Relaxed point defects in La2WO6 (Pmn21)

Each is one defect in a periodic cell, named by the atoms that it adds and removes. Nearby atoms may have rearranged, and its site needn't be the most stable one. Unless it was free, the lattice is the bulk crystal's, which may come from another functional.

Ce in place of one La atom (CeLa23O72W12, charge +1), loosely relaxed in HSE06:
108
Lattice="0 8.8902 -5.5289 0 8.8902 5.5289 16.5782 0 0" pbc="T T T"
O 8.286 8.832 -5.307
O 1.505 7.894 -4.82
O 15.077 7.895 -4.821
O 3.906 7.129 -4.259
O 12.674 7.129 -4.26
O 6.888 7 -4.141
O 9.686 7 -4.14
O 4.231 10.146 -4.069
O 12.348 10.146 -4.068
O 1.302 10.741 -4.075
O 15.282 10.741 -4.076
La 0.001 6.372 -3.308
W 5.502 11.3 -2.85
La 8.288 8.557 -2.78
La 2.667 8.933 -2.822
La 13.915 8.933 -2.821
W 11.074 11.299 -2.85
W 0.003 11.068 -2.668
La 5.271 5.863 -2.596
La 11.307 5.864 -2.595
O 0.002 8.929 -2.647
O 0.003 12.827 -2.611
O 6.421 3.718 -1.973
O 10.156 3.717 -1.974
O 6.447 12.607 -1.97
O 10.13 12.607 -1.97
O 6.698 10.023 -1.845
O 9.877 10.023 -1.845
O 1.613 6.92 -1.519
O 14.97 6.921 -1.518
O 4.268 10.701 -1.516
O 12.309 10.7 -1.516
O 1.379 10.747 -1.385
O 15.204 10.747 -1.386
O 6.962 7.025 -1.278
O 9.612 7.025 -1.279
O 4.035 7.66 -1.307
O 12.545 7.661 -1.307
O 3.779 5.11 -0.824
O 12.802 5.111 -0.824
O 3.843 13.953 -0.754
O 12.738 13.954 -0.755
La 8.288 2.587 -0.485
La 8.288 11.465 -0.483
W 2.772 6.507 -0.097
W 13.808 6.508 -0.097
La 0.002 9.117 -0.108
W 2.797 15.348 -0.141
W 13.784 15.35 -0.141
Ce 0.004 0.458 0.008
La 5.627 8.844 -0.002
La 10.949 8.842 -0.003
La 5.647 17.745 0.002
La 10.929 17.745 0.002
W 8.288 6.7 0.082
W 8.287 15.589 0.087
La 3.023 3.05 0.186
La 13.557 3.05 0.186
O 8.287 4.936 0.155
O 8.286 8.829 0.204
La 3.008 11.89 0.213
La 13.573 11.89 0.213
O 8.286 13.824 0.156
O 1.829 5.179 0.761
O 14.752 5.181 0.762
O 1.812 14.12 0.803
O 14.77 14.121 0.803
O 1.544 7.754 0.959
O 15.038 7.754 0.96
O 6.629 2.047 1.235
O 9.946 2.046 1.236
O 3.977 7.103 1.245
O 12.602 7.103 1.244
O 6.615 10.918 1.235
O 9.96 10.916 1.235
O 6.896 7.003 1.391
O 9.678 7.004 1.391
O 4.203 10.126 1.468
O 12.374 10.126 1.468
O 1.306 10.67 1.546
O 15.278 10.67 1.545
O 4.483 3.817 1.965
O 12.094 3.816 1.964
O 4.459 12.688 1.963
O 12.118 12.688 1.962
La 0.001 6.256 2.265
La 8.287 8.566 2.738
W 5.491 11.289 2.679
W 11.086 11.288 2.679
La 2.658 8.897 2.797
La 13.924 8.899 2.796
La 5.306 5.859 2.934
La 11.272 5.859 2.935
W 0.002 11.082 2.871
O 0.003 12.841 2.888
O 0.004 8.917 3.273
O 6.705 10.03 3.689
O 9.871 10.03 3.689
O 1.732 6.709 3.897
O 14.849 6.711 3.896
O 4.271 10.68 4.013
O 12.307 10.679 4.013
O 4.083 7.632 4.233
O 12.496 7.633 4.234
O 1.36 10.792 4.237
O 15.223 10.791 4.237
O 6.971 7.035 4.251
O 9.602 7.035 4.251

Ce in place of one La atom (CeLa23O72W12, atomic moments summing to 1 μB), relaxed in HSE06:
108
Lattice="0 8.8902 -5.5289 0 8.8902 5.5289 16.5782 0 0" pbc="T T T"
O 8.287 8.82 -5.309
O 1.568 7.788 -4.681
O 15.015 7.788 -4.681
O 3.979 7.104 -4.268
O 12.601 7.104 -4.267
O 6.897 6.989 -4.136
O 9.678 6.99 -4.136
O 4.226 10.138 -4.067
O 12.352 10.137 -4.067
O 1.322 10.789 -4.037
O 15.262 10.789 -4.038
La 0.003 6.333 -3.291
W 5.496 11.294 -2.858
W 11.081 11.294 -2.858
La 8.287 8.546 -2.777
La 2.653 8.939 -2.793
La 13.929 8.94 -2.793
W 0.002 11.105 -2.669
La 5.27 5.858 -2.59
La 11.307 5.858 -2.59
O 0.003 8.963 -2.603
O 0.003 12.867 -2.577
O 6.431 3.708 -1.977
O 10.144 3.708 -1.977
O 6.442 12.601 -1.975
O 10.134 12.601 -1.975
O 6.701 10.016 -1.851
O 9.874 10.016 -1.85
O 1.63 6.896 -1.529
O 14.952 6.897 -1.529
O 4.278 10.694 -1.517
O 12.299 10.694 -1.517
O 1.382 10.774 -1.371
O 15.201 10.774 -1.371
O 6.964 7.017 -1.275
O 9.611 7.018 -1.275
O 4.043 7.658 -1.303
O 12.536 7.658 -1.303
O 3.782 5.098 -0.823
O 12.799 5.099 -0.824
O 3.829 13.967 -0.771
O 12.752 13.968 -0.771
La 8.288 2.574 -0.492
La 8.287 11.454 -0.494
W 2.775 6.502 -0.098
W 13.806 6.502 -0.098
La 0.003 9.181 -0.063
W 2.787 15.371 -0.104
W 13.793 15.371 -0.104
Ce 0.002 0.405 -0.002
La 5.629 8.839 -0.001
La 10.948 8.838 -0.001
La 5.637 17.734 0.004
La 10.94 17.733 0.003
W 8.288 6.691 0.089
W 8.288 15.578 0.089
La 3.003 3.045 0.174
La 13.577 3.045 0.174
O 8.287 4.925 0.153
O 8.287 8.819 0.206
La 2.998 11.91 0.192
La 13.582 11.91 0.193
O 8.287 13.812 0.15
O 1.83 5.182 0.772
O 14.751 5.183 0.772
O 1.831 14.079 0.794
O 14.751 14.08 0.794
O 1.569 7.761 0.933
O 15.014 7.761 0.933
O 6.628 2.037 1.229
O 9.947 2.036 1.23
O 3.991 7.091 1.241
O 12.59 7.091 1.241
O 6.622 10.913 1.231
O 9.953 10.912 1.231
O 6.898 6.993 1.394
O 9.678 6.993 1.394
O 4.214 10.123 1.47
O 12.364 10.123 1.47
O 1.31 10.721 1.488
O 15.273 10.721 1.487
O 4.479 3.81 1.959
O 12.098 3.809 1.958
O 4.468 12.684 1.964
O 12.109 12.684 1.963
La 0.002 6.303 2.268
La 8.288 8.552 2.742
W 5.492 11.283 2.674
W 11.085 11.283 2.674
La 2.629 8.932 2.783
La 13.952 8.932 2.783
W 0.002 11.09 2.847
O 0.002 12.854 2.871
La 5.277 5.86 2.95
La 11.3 5.86 2.951
O 0.002 8.951 3.063
O 6.709 10.019 3.684
O 9.866 10.019 3.684
O 1.694 6.78 3.947
O 14.888 6.781 3.948
O 4.283 10.676 4.016
O 12.295 10.677 4.016
O 4.06 7.649 4.234
O 12.52 7.649 4.234
O 1.388 10.821 4.157
O 15.194 10.821 4.157
O 6.968 7.024 4.254
O 9.607 7.024 4.253

Ce in place of one La atom (CeLa23O72W12, charge -1, atomic moments summing to 1.9 μB), relaxed in HSE06:
108
Lattice="0 8.8902 -5.5289 0 8.8902 5.5289 16.5782 0 0" pbc="T T T"
O 8.289 8.814 -5.301
O 1.57 7.793 -4.668
O 15.01 7.793 -4.667
O 3.989 7.101 -4.277
O 12.59 7.101 -4.277
O 6.902 6.98 -4.138
O 9.677 6.981 -4.138
O 4.229 10.122 -4.061
O 12.35 10.122 -4.061
O 1.32 10.79 -4.017
O 15.26 10.79 -4.017
La 0.001 6.314 -3.28
W 5.489 11.288 -2.862
W 11.089 11.287 -2.862
La 8.289 8.529 -2.773
La 2.624 8.94 -2.771
La 13.955 8.94 -2.771
W 0.001 11.118 -2.659
La 5.267 5.857 -2.589
La 11.311 5.857 -2.589
O 0.001 8.971 -2.551
O 0 12.884 -2.59
O 6.469 3.712 -1.992
O 10.109 3.712 -1.992
O 6.443 12.594 -1.979
O 10.135 12.594 -1.979
O 6.712 10.006 -1.858
O 9.866 10.006 -1.858
O 1.675 6.837 -1.574
O 14.905 6.837 -1.574
O 4.29 10.682 -1.513
O 12.289 10.681 -1.514
O 1.391 10.806 -1.363
O 15.189 10.805 -1.363
O 6.968 7.002 -1.278
O 9.609 7.002 -1.278
O 4.061 7.659 -1.31
O 12.518 7.659 -1.31
O 3.804 5.084 -0.819
O 12.774 5.084 -0.819
O 3.812 13.985 -0.791
O 12.767 13.985 -0.791
La 8.289 2.564 -0.495
La 8.289 11.454 -0.509
W 2.782 6.492 -0.106
W 13.797 6.492 -0.106
W 2.778 15.395 -0.106
W 13.802 15.395 -0.106
Ce 0.001 0.426 -0.023
La 5.635 8.834 -0.006
La 10.943 8.834 -0.006
La 0.001 9.314 0.042
La 5.638 17.737 0
La 10.94 17.736 0
La 2.988 3.02 0.147
La 13.591 3.021 0.148
W 8.289 6.677 0.088
O 8.29 13.811 0.138
W 8.289 15.578 0.085
O 8.289 4.911 0.161
O 8.289 8.803 0.195
La 2.998 11.919 0.201
La 13.58 11.919 0.201
O 1.831 5.185 0.771
O 14.748 5.186 0.772
O 1.83 14.087 0.786
O 14.75 14.087 0.786
O 1.593 7.776 0.883
O 14.987 7.776 0.883
O 6.626 2.037 1.224
O 9.952 2.036 1.224
O 4.017 7.069 1.227
O 12.561 7.069 1.227
O 6.657 10.913 1.225
O 9.921 10.913 1.225
O 6.905 6.984 1.392
O 9.673 6.984 1.393
O 4.262 10.121 1.476
O 12.316 10.121 1.476
O 1.371 10.766 1.485
O 15.209 10.765 1.485
O 4.478 3.799 1.963
O 12.1 3.799 1.963
O 4.495 12.684 1.963
O 12.083 12.684 1.963
La 0.001 6.335 2.245
La 8.289 8.542 2.738
W 5.524 11.283 2.668
W 11.055 11.283 2.668
La 2.631 8.982 2.784
La 13.948 8.983 2.784
W 0.001 11.106 2.886
La 5.266 5.857 2.95
La 11.312 5.857 2.95
O 0.001 8.963 2.962
O 0 12.87 3.044
O 6.739 10.016 3.68
O 9.839 10.015 3.68
O 1.678 6.826 3.952
O 14.902 6.826 3.952
O 4.34 10.68 4.023
O 12.239 10.68 4.023
O 6.97 7.023 4.25
O 9.608 7.023 4.249
O 4.065 7.656 4.233
O 12.514 7.656 4.234
O 1.488 10.712 4.215
O 15.092 10.712 4.215

V in place of one La atom (La23O72VW12, charge +2), loosely relaxed in r2SCAN:
108
Lattice="0 8.8902 -5.5289 0 8.8902 5.5289 16.5782 0 0" pbc="T T T"
O 8.29 8.842 -5.318
O 3.793 7.216 -4.283
O 12.788 7.214 -4.284
O 6.874 7 -4.166
O 9.706 6.999 -4.167
O 4.24 10.17 -4.103
O 12.34 10.169 -4.102
O 1.388 11.017 -3.796
O 15.188 11.015 -3.793
La 0 6.506 -3.358
W 5.508 11.31 -2.879
W 11.071 11.309 -2.88
La 8.29 8.572 -2.81
La 2.66 9.04 -2.821
La 13.918 9.04 -2.821
O 0.002 8.921 -2.746
La 5.228 5.881 -2.631
La 11.35 5.881 -2.629
W 0 11.099 -2.58
O 0.003 4.107 -2.359
O -0.001 12.826 -2.161
O 6.4 3.746 -1.992
O 10.179 3.745 -1.991
O 6.47 12.612 -1.993
O 10.107 12.611 -1.994
O 6.683 10.019 -1.879
O 9.896 10.02 -1.878
O 1.547 7.02 -1.467
O 15.033 7.02 -1.468
O 4.244 10.703 -1.543
O 12.334 10.703 -1.543
O 6.953 7.015 -1.309
O 9.625 7.015 -1.309
O 4.007 7.67 -1.328
O 12.574 7.669 -1.327
O 1.371 10.565 -1.189
O 15.209 10.562 -1.187
O 3.739 5.118 -0.856
O 12.841 5.118 -0.855
O 3.918 13.885 -0.689
O 12.657 13.881 -0.691
La 8.289 2.626 -0.518
La 8.288 11.469 -0.506
La 0.004 8.795 -0.295
W 2.882 15.286 -0.223
W 13.694 15.28 -0.224
W 2.769 6.53 -0.084
W 13.811 6.529 -0.084
W 8.289 6.709 0.039
La 5.62 8.847 -0.024
La 10.957 8.845 -0.026
O 8.29 13.813 0.145
W 8.29 15.583 0.063
La 2.981 3.046 0.174
La 13.599 3.045 0.174
O 8.291 4.941 0.167
O 8.289 8.847 0.155
La 2.931 11.797 0.199
La 13.647 11.796 0.2
O 1.368 17.095 0.328
O 15.222 17.091 0.335
O 1.802 5.165 0.735
O 14.779 5.165 0.735
O 1.742 14.291 0.813
O 14.835 14.286 0.812
O 1.566 7.72 1.052
O 15.015 7.721 1.051
O 6.645 2.073 1.208
O 9.933 2.072 1.207
O 4.015 7.091 1.223
O 12.566 7.091 1.224
O 6.59 10.932 1.211
O 9.987 10.932 1.211
O 6.9 7.028 1.366
O 9.678 7.03 1.367
O 4.165 10.106 1.44
O 12.41 10.103 1.441
O 1.318 10.79 1.83
O 15.25 10.794 1.84
O 4.475 3.831 1.939
O 12.103 3.829 1.937
O 4.401 12.681 1.96
O 12.177 12.681 1.962
La 0.003 6.059 2.27
La 8.285 8.604 2.703
W 5.469 11.308 2.664
W 11.109 11.307 2.664
La 2.696 8.867 2.84
La 13.882 8.864 2.84
La 5.381 5.848 2.873
La 11.195 5.845 2.87
W 0.001 11.249 3.046
O -0.001 8.391 3.505
O 6.702 10.053 3.675
O 9.877 10.051 3.674
O 1.863 6.557 3.789
O 14.717 6.555 3.792
O 4.242 10.665 3.993
O 12.337 10.663 3.993
O 6.986 7.043 4.221
O 9.592 7.044 4.22
O 4.155 7.591 4.204
O 12.423 7.587 4.203
O 1.224 10.528 4.41
O 15.361 10.526 4.418
V 0.001 8.997 5.078
La 5.669 8.871 5.515
La 10.912 8.87 5.516

V in place of one La atom (La23O72VW12, atomic moments summing to 1.8 μB), loosely relaxed in r2SCAN:
108
Lattice="0 8.8902 -5.5289 0 8.8902 5.5289 16.5782 0 0" pbc="T T T"
O 8.289 8.821 -5.357
O 1.41 7.82 -4.812
O 15.167 7.82 -4.811
O 6.656 10.876 -4.287
O 9.92 10.876 -4.287
O 6.882 7.011 -4.158
O 9.697 7.012 -4.158
O 3.873 7.099 -4.248
O 12.704 7.098 -4.248
O 4.229 10.119 -4.075
O 12.347 10.119 -4.075
O 1.389 10.956 -3.892
O 15.188 10.956 -3.892
La 0 6.35 -3.237
W 5.488 11.283 -2.858
W 11.088 11.284 -2.858
La 8.288 8.607 -2.83
La 2.557 9.001 -2.808
La 14.02 9.003 -2.808
W -0.001 11.11 -2.69
La 5.285 5.866 -2.577
La 11.293 5.865 -2.577
O -0.001 9.032 -2.527
O -0.001 12.876 -2.375
O 6.433 3.723 -1.969
O 10.144 3.723 -1.969
O 6.435 12.611 -1.97
O 10.141 12.612 -1.97
O 6.716 10.032 -1.829
O 9.86 10.033 -1.829
O 1.632 6.91 -1.551
O 14.946 6.909 -1.552
O 4.273 10.692 -1.526
O 12.303 10.693 -1.526
O 6.966 7.042 -1.301
O 9.612 7.043 -1.301
O 4.029 7.684 -1.315
O 12.549 7.684 -1.316
O 1.412 10.74 -1.26
O 15.164 10.739 -1.26
O 3.667 13.958 -0.888
O 12.911 13.958 -0.888
O 3.815 5.112 -0.826
O 12.762 5.111 -0.827
La 8.288 2.583 -0.5
La 8.288 11.487 -0.499
W 2.796 6.535 -0.119
W 13.782 6.534 -0.12
W 2.754 15.369 -0.083
W 13.823 15.368 -0.083
La 5.622 8.854 -0.004
La 10.956 8.855 -0.004
La 0 9.264 0.016
La 2.989 3.033 0.148
La 13.588 3.033 0.147
O 8.291 4.928 0.137
W 8.289 6.703 0.067
W 8.289 15.593 0.068
O 8.289 8.827 0.214
La 2.893 11.883 0.201
La 13.684 11.882 0.201
O 8.291 13.82 0.17
O 1.831 5.163 0.723
O 14.747 5.162 0.722
O 1.582 7.73 0.939
O 14.997 7.729 0.939
O 1.823 14.094 0.87
O 14.755 14.093 0.87
O 4.017 7.099 1.235
O 12.561 7.098 1.235
O 6.634 10.926 1.227
O 9.943 10.926 1.227
O 6.894 6.988 1.378
O 9.685 6.988 1.378
O 4.21 10.13 1.465
O 12.368 10.13 1.465
O 1.289 10.699 1.6
O 15.287 10.697 1.6
O 4.511 3.805 1.913
O 12.066 3.806 1.912
O 4.472 12.707 1.945
O 12.105 12.707 1.944
La 0 6.116 2.082
La 8.29 8.575 2.719
W 5.485 11.3 2.657
W 11.093 11.3 2.657
La 2.619 8.965 2.801
La 13.959 8.962 2.798
La 5.279 5.847 2.917
La 11.299 5.847 2.916
O 16.576 12.883 3.022
W -0.001 11.11 3.062
O 0 8.83 3.152
O 6.717 10.026 3.676
O 9.861 10.028 3.677
O 1.473 6.828 4.004
O 15.106 6.826 4.005
O 4.294 10.659 4.012
O 12.284 10.659 4.011
O 6.961 7.016 4.228
O 9.618 7.016 4.229
O 3.99 7.614 4.249
O 12.589 7.613 4.249
O 1.421 10.786 4.207
O 15.154 10.784 4.207
V -0.001 7.954 4.839
La 5.631 8.861 5.502
La 10.948 8.861 5.501

V in place of one La atom (La23O72VW12, charge -2, atomic moments summing to 1.8 μB), loosely relaxed in r2SCAN:
108
Lattice="0 8.8902 -5.5289 0 8.8902 5.5289 16.5782 0 0" pbc="T T T"
O 8.29 8.706 -5.359
La 0 9.284 -5.263
O 1.583 7.741 -4.552
O 14.996 7.74 -4.552
O 6.635 10.818 -4.312
O 9.943 10.817 -4.311
O 6.801 6.959 -4.08
O 9.779 6.961 -4.081
O 4.218 10.033 -4.017
O 12.36 10.033 -4.017
O 1.337 10.969 -4.025
O 15.241 10.969 -4.025
La 0.001 6.21 -3.324
W 5.519 11.205 -2.856
W 11.059 11.205 -2.855
La 8.29 8.431 -2.805
W 0 11.444 -2.66
O 0 13.217 -2.749
La 5.275 5.81 -2.619
La 11.304 5.81 -2.618
La 2.583 8.998 -2.591
La 13.994 8.999 -2.59
O 0 9.153 -2.582
O -0.001 3.927 -2.287
O 6.452 12.538 -1.984
O 10.125 12.538 -1.984
O 6.428 3.645 -1.89
O 10.15 3.645 -1.891
O 6.711 9.944 -1.851
O 9.867 9.944 -1.85
O 1.598 6.802 -1.651
O 14.98 6.8 -1.652
O 4.297 10.647 -1.485
O 12.281 10.647 -1.485
O 4.17 7.547 -1.429
O 12.409 7.546 -1.43
O 1.338 11.103 -1.374
O 15.24 11.103 -1.375
O 6.972 6.936 -1.251
O 9.606 6.936 -1.252
O 3.719 13.91 -0.864
O 12.859 13.91 -0.863
O 3.504 5.087 -0.616
O 13.074 5.086 -0.616
La 8.29 2.481 -0.499
La 8.29 11.396 -0.484
W 2.715 6.71 -0.142
W 13.864 6.709 -0.143
W 2.714 15.342 -0.126
W 13.865 15.341 -0.126
O 2.297 8.679 0.024
O 14.282 8.678 0.024
La 5.617 8.771 0.02
La 10.962 8.767 0.02
La 0 9.311 -0.033
La 5.596 17.574 0.013
La 10.985 17.575 0.012
La 3.095 2.874 0.142
La 13.483 2.874 0.143
W 8.289 6.602 0.098
W 8.29 15.484 0.116
O 8.29 4.826 0.195
La 3.043 11.87 0.221
La 13.535 11.87 0.22
O 8.29 8.752 0.252
O 8.291 13.711 0.28
O 1.796 14.008 0.796
O 14.782 14.007 0.796
O 1.473 6.294 1.114
O 15.106 6.293 1.113
O 6.636 10.948 1.231
O 9.942 10.949 1.23
O 3.995 15.883 1.178
O 12.584 15.882 1.178
O 4.04 7.142 1.258
O 12.539 7.14 1.258
O 6.89 6.903 1.408
O 9.689 6.903 1.408
O 4.288 10.08 1.556
O 12.29 10.079 1.556
O 1.307 10.877 1.574
O 15.271 10.877 1.573
O 4.493 3.718 1.911
O 12.085 3.718 1.912
O 4.436 12.629 2.054
O 12.142 12.628 2.053
O 0 8.59 2.322
V 0 6.451 2.579
La 2.564 8.755 2.595
La 14.015 8.755 2.594
W 5.516 11.202 2.708
W 11.063 11.202 2.707
La 8.289 8.377 2.813
La 5.248 5.804 2.921
La 11.33 5.803 2.922
W 0 11.09 2.912
O 6.713 9.928 3.664
O 9.866 9.928 3.664
O 1.502 6.829 4.024
O 15.076 6.828 4.024
O 1.339 10.46 4.143
O 15.239 10.459 4.143
O 4.295 10.583 4.082
O 12.283 10.584 4.082
O 6.898 6.914 4.248
O 9.682 6.915 4.248
O 3.964 7.588 4.177
O 12.615 7.588 4.176

V in place of one La atom (La23O72VW12, charge -1, atomic moments summing to 2.7 μB), loosely relaxed in r2SCAN:
108
Lattice="0 8.8902 -5.5289 0 8.8902 5.5289 16.5782 0 0" pbc="T T T"
O 8.29 8.711 -5.309
La 0 9.285 -5.237
O 1.613 7.744 -4.564
O 14.967 7.743 -4.564
O 6.634 10.817 -4.293
O 9.945 10.817 -4.293
O 6.896 6.89 -4.104
O 9.685 6.89 -4.105
O 4.208 10.036 -4.012
O 12.37 10.035 -4.011
O 1.332 10.981 -4.014
O 15.246 10.98 -4.014
La 0 6.21 -3.328
La 8.292 8.468 -2.786
W 5.51 11.212 -2.846
W 11.068 11.212 -2.846
O 0 13.216 -2.757
La 5.251 5.797 -2.585
La 11.33 5.797 -2.585
La 2.571 9.001 -2.581
La 14.008 9.001 -2.581
O 0 9.143 -2.584
W 0 11.448 -2.642
O -0.001 3.935 -2.271
O 6.444 12.538 -1.976
O 10.135 12.54 -1.977
O 6.419 3.642 -1.874
O 10.16 3.642 -1.875
O 6.708 9.943 -1.835
O 9.871 9.945 -1.834
O 1.586 6.797 -1.644
O 14.993 6.796 -1.644
O 4.295 10.642 -1.478
O 12.283 10.642 -1.478
O 4.161 7.535 -1.429
O 12.42 7.534 -1.429
O 1.341 11.102 -1.361
O 15.236 11.103 -1.361
O 6.972 6.946 -1.26
O 9.608 6.946 -1.26
O 3.73 13.902 -0.863
O 12.849 13.902 -0.862
O 3.49 5.091 -0.611
O 13.089 5.09 -0.611
La 8.29 2.487 -0.48
La 8.29 11.382 -0.463
W 2.697 6.714 -0.14
W 13.882 6.713 -0.14
W 2.728 15.334 -0.121
W 13.852 15.334 -0.121
O 2.302 8.68 0.03
O 14.278 8.679 0.03
La 5.585 8.762 0.027
La 10.994 8.762 0.025
La 0 9.318 -0.028
La 5.574 17.605 0.023
La 11.004 17.605 0.023
La 3.077 2.887 0.148
La 13.5 2.884 0.148
W 8.291 6.611 0.093
W 8.29 15.493 0.102
O 8.292 4.837 0.191
O 8.29 8.762 0.241
La 3.037 11.871 0.232
La 13.54 11.87 0.23
O 8.29 13.718 0.188
O 1.812 14.009 0.812
O 14.767 14.008 0.812
O 1.462 6.313 1.12
O 15.118 6.313 1.12
O 4.041 15.864 1.176
O 12.538 15.864 1.176
O 4.028 7.133 1.266
O 12.552 7.132 1.266
O 6.647 10.921 1.266
O 9.931 10.921 1.266
O 6.897 6.913 1.412
O 9.684 6.915 1.413
O 4.285 10.078 1.574
O 12.293 10.077 1.574
O 1.306 10.868 1.595
O 15.272 10.868 1.594
O 4.482 3.724 1.924
O 12.097 3.724 1.924
O 4.433 12.62 2.075
O 12.146 12.619 2.075
O 0 8.574 2.336
V 0.001 6.446 2.587
La 2.554 8.744 2.607
La 14.024 8.743 2.607
W 5.509 11.194 2.729
W 11.07 11.194 2.729
La 8.289 8.45 2.762
La 5.229 5.804 2.916
La 11.35 5.804 2.915
W -0.001 11.099 2.933
O 6.714 9.922 3.699
O 9.865 9.921 3.699
O 1.519 6.793 4.027
O 15.06 6.792 4.027
O 4.302 10.578 4.111
O 12.275 10.577 4.111
O 3.975 7.585 4.181
O 12.605 7.585 4.182
O 1.336 10.462 4.161
O 15.241 10.461 4.161
O 6.952 6.913 4.272
O 9.628 6.913 4.271

V in place of one La atom (La23O72VW12, charge +1, atomic moments summing to 0.9 μB), loosely relaxed in r2SCAN:
108
Lattice="0 8.8902 -5.5289 0 8.8902 5.5289 16.5782 0 0" pbc="T T T"
O 8.289 8.824 -5.362
O 6.66 10.876 -4.286
O 9.917 10.876 -4.287
O 6.877 7.018 -4.157
O 9.702 7.02 -4.157
O 3.841 7.091 -4.231
O 12.736 7.09 -4.231
O 4.239 10.123 -4.086
O 12.338 10.123 -4.086
O 1.395 10.952 -3.914
O 15.181 10.951 -3.914
La 0 6.442 -3.202
W 5.499 11.286 -2.857
W 11.078 11.287 -2.858
La 8.288 8.613 -2.828
La 2.596 9.028 -2.812
La 13.981 9.028 -2.813
W -0.001 11.056 -2.722
La 5.29 5.866 -2.571
La 11.287 5.866 -2.571
O -0.001 9.001 -2.593
O -0.001 12.807 -2.331
O 6.42 3.726 -1.964
O 10.157 3.726 -1.966
O 6.441 12.615 -1.967
O 10.135 12.616 -1.968
O 6.716 10.039 -1.825
O 9.861 10.04 -1.825
O 1.602 6.99 -1.487
O 14.976 6.99 -1.487
O 4.264 10.692 -1.537
O 12.313 10.692 -1.537
O 6.964 7.05 -1.299
O 9.614 7.05 -1.3
O 4.015 7.699 -1.297
O 12.563 7.698 -1.297
O 1.416 10.667 -1.277
O 15.16 10.665 -1.277
O 3.658 13.943 -0.882
O 12.92 13.943 -0.882
O 3.825 5.153 -0.806
O 12.752 5.153 -0.806
La 8.288 2.583 -0.505
La 8.289 11.499 -0.502
W 2.804 6.566 -0.092
W 13.774 6.565 -0.093
W 2.755 15.342 -0.067
W 13.822 15.342 -0.068
La 5.637 8.86 0
La 10.941 8.86 -0.001
La 0 9.171 -0.034
La 3.018 3.048 0.136
La 13.558 3.048 0.136
O 8.29 4.928 0.128
W 8.289 6.702 0.066
W 8.29 15.597 0.073
O 8.289 8.831 0.226
La 2.865 11.859 0.194
La 13.712 11.859 0.193
O 8.291 13.826 0.18
O 1.368 16.707 0.615
O 15.21 16.707 0.615
O 1.841 5.146 0.693
O 14.738 5.146 0.693
O 1.821 14.097 0.901
O 14.757 14.097 0.9
O 1.549 7.693 1.033
O 15.029 7.692 1.033
O 6.616 10.936 1.22
O 9.961 10.936 1.22
O 4.007 7.136 1.262
O 12.571 7.135 1.261
O 6.892 6.984 1.378
O 9.687 6.984 1.378
O 4.188 10.131 1.456
O 12.389 10.132 1.456
O 1.262 10.642 1.59
O 15.315 10.642 1.589
O 4.519 3.811 1.918
O 12.058 3.811 1.917
O 12.125 12.704 1.95
La 0.001 5.949 2.011
O 4.452 12.704 1.95
La 8.289 8.571 2.726
W 5.482 11.308 2.653
W 11.096 11.308 2.653
La 2.643 8.993 2.807
La 13.935 8.992 2.805
La 5.288 5.843 2.921
La 11.29 5.843 2.921
O 16.576 12.981 2.904
W -0.001 11.226 3.022
O -0.001 8.91 3.473
O 6.712 10.03 3.67
O 9.865 10.03 3.67
O 1.407 6.697 3.991
O 15.171 6.696 3.99
O 4.289 10.644 4.004
O 12.288 10.644 4.003
O 1.43 10.95 4.147
O 15.146 10.949 4.146
O 6.957 7.016 4.232
O 9.622 7.016 4.232
O 3.943 7.606 4.259
O 12.635 7.606 4.258
V -0.001 7.774 4.746
La 5.635 8.863 5.491
La 10.944 8.864 5.49
